Tetragonal Ta8CoPd3 from first principles

Ta8CoPd3 was derived from Ti8CoPd3 (P4/mmm; itself a constructed crystal) by replacing Ti by Ta.

Method
PBEsol: plane-wave DFT (VASP), gave the structure
MACE-MPA-0: machine-learned potential, relaxed for itself

Computing times, on virtual CPUs of a shared Intel Xeon server
Method | k-points | One run
PBEsol (VASP) | 10×10×2 | not given
r2SCAN (VASP) | 10×10×2 | not given
v2-sregTM (VASP) | 10×10×2 | not given
MACE-MPA-0 | n/a | under 1 s on 1 CPU
PBEsol+DMFT (w2dynamics) | 12×12×2 | 10 min on 16 CPUs
One run is the wall time to compute the 12-atom cell from scratch, at fixed geometry with those k-points, plus any analysis of its bands, orbitals and charges, which differs between methods. DMFT's k-points and times are for primitive cells, which can have fewer atoms, and one run covers its bands and all the iterations of its loop.

The cell's proportions changed by 35% as it relaxed. A machine-learned potential finds that this structure, once disturbed, distorts and gains at least 15 meV per atom. The properties listed below are for a state with no moment on Co. The density of states is a broadened average over interpolated bands, and can be 20% or more from the value at the Fermi level itself.

Structure
The crystal is tetragonal, P4/mmm (No. 123), with a = 2.804 Å, c = 24.626 Å. Its sites are Ta 2g (0, 0, 0.1619), 2g (0, 0, 0.3270), 2h (1/2, 1/2, 0.0700), 2h (1/2, 1/2, 0.4173); Co 1a (0, 0, 0); Pd 1b (0, 0, 1/2), 2h (1/2, 1/2, 0.2442).

Properties
Property | PBEsol | MACE-MPA-0
Formation energy (eV/atom) | −0.191 | −0.172
Volume per atom (Å³) | 16.13 | 16.75
Density of states within 0.4 eV of E_F (states/eV per atom) | 0.85 | n/a

It has no band gap in PBEsol, and the states at the Fermi level are mainly Ta d. Dynamical mean-field theory (PBEsol+DMFT in w2dynamics; U = 7.3 eV and J = 0.88 eV on Co d; U = 5.1 eV and J = 0.7 eV on Pd d) describes the paramagnet at 600 K. Such results depend on U and J. The paramagnet is a Fermi liquid. It has a mass enhancement of 1.1 and no large unscreened d moment.

Stability
At 0 K, MACE-MPA-0 finds almost no stiffness against one strain.